Relaxed structures from a DFT study of a free-standing 1.71 nm diameter [100] nanowire of NiAl (Pm-3m); 56 atoms per repeat

They can include metastable forms, forms that only their symmetry keeps from distorting, and reference structures, such as a clean host or a free molecule. Many lattices were held, and may come from another functional.

A wire (28 Al and 28 Ni atoms), relaxed in PBEsol:
56
Lattice="2.8616 0 0 0 27.9 0 0 -13.95 24.1621" pbc="T F F"
Al 1.431 5.151 3.939
Al 1.431 8.242 3.956
Ni 0 6.686 5.186
Ni 0 3.868 5.369
Ni 0 9.52 5.393
Al 1.431 2.342 6.626
Al 1.431 5.276 6.711
Al 1.431 8.079 6.707
Al 1.431 11.059 6.653
Ni 0 1.079 8.145
Ni 0 3.835 8.129
Ni 0 9.509 8.108
Ni 0 6.676 8.152
Ni 0 12.305 8.211
Al 1.431 -0.361 9.4
Al 1.431 8.098 9.539
Al 1.431 10.926 9.535
Al 1.431 13.835 9.501
Al 1.431 2.411 9.565
Al 1.431 5.244 9.552
Ni 0 0.879 10.969
Ni 0 3.833 10.987
Ni 0 6.679 10.968
Ni 0 9.503 10.956
Ni 0 12.293 10.978
Ni 0 15.042 11.024
Al 1.431 -0.466 12.385
Al 1.431 2.365 12.383
Al 1.431 5.257 12.378
Al 1.431 8.093 12.378
Al 1.431 10.909 12.383
Al 1.431 13.752 12.389
Ni 0 0.873 13.799
Ni 0 3.839 13.776
Ni 0 6.681 13.792
Ni 0 9.499 13.81
Ni 0 12.287 13.791
Ni 0 15.029 13.765
Al 1.431 2.42 15.2
Al 1.431 5.253 15.206
Al 1.431 8.09 15.225
Al 1.431 10.923 15.237
Al 1.431 13.815 15.285
Al 1.431 -0.317 15.402
Ni 0 3.857 16.594
Ni 0 6.677 16.594
Ni 0 9.48 16.626
Ni 0 12.282 16.58
Ni 0 1.128 16.663
Al 1.431 5.285 18.086
Al 1.431 8.065 18.116
Al 1.431 10.997 18.121
Al 1.431 2.432 18.169
Ni 0 9.48 19.34
Ni 0 3.944 19.386
Ni 0 6.66 19.423

A wire (28 Al and 28 Ni atoms), relaxed in r2SCAN:
56
Lattice="2.8616 0 0 0 27.9 0 0 -13.95 24.1621" pbc="T F F"
Al 1.431 5.153 3.946
Al 1.431 8.26 3.978
Ni 0 6.694 5.173
Ni 0 3.861 5.359
Ni 0 9.537 5.404
Al 1.431 2.336 6.613
Al 1.431 5.27 6.702
Al 1.431 8.085 6.711
Al 1.431 11.072 6.675
Ni 0 1.059 8.123
Ni 0 3.818 8.118
Ni 0 6.668 8.147
Ni 0 9.518 8.119
Ni 0 12.333 8.223
Al 1.431 -0.372 9.38
Al 1.431 5.224 9.54
Al 1.431 8.093 9.534
Al 1.431 10.943 9.537
Al 1.431 13.857 9.52
Al 1.431 2.384 9.551
Ni 0 0.838 10.962
Ni 0 3.806 10.974
Ni 0 6.665 10.961
Ni 0 9.502 10.95
Ni 0 12.312 10.986
Ni 0 15.079 11.035
Al 1.431 -0.47 12.404
Al 1.431 2.335 12.386
Al 1.431 5.235 12.362
Al 1.431 8.084 12.363
Al 1.431 10.916 12.376
Al 1.431 13.776 12.394
Ni 0 0.847 13.833
Ni 0 3.826 13.77
Ni 0 6.665 13.773
Ni 0 9.497 13.79
Ni 0 12.298 13.783
Ni 0 15.038 13.79
Al 1.431 2.424 15.214
Al 1.431 5.247 15.197
Al 1.431 8.087 15.202
Al 1.431 10.921 15.226
Al 1.431 13.802 15.292
Al 1.431 -0.298 15.453
Ni 0 3.874 16.602
Ni 0 6.679 16.58
Ni 0 9.472 16.606
Ni 0 12.268 16.58
Ni 0 1.149 16.697
Al 1.431 5.301 18.087
Al 1.431 8.07 18.097
Al 1.431 10.977 18.112
Al 1.431 2.461 18.188
Ni 0 9.468 19.34
Ni 0 3.97 19.399
Ni 0 6.683 19.423
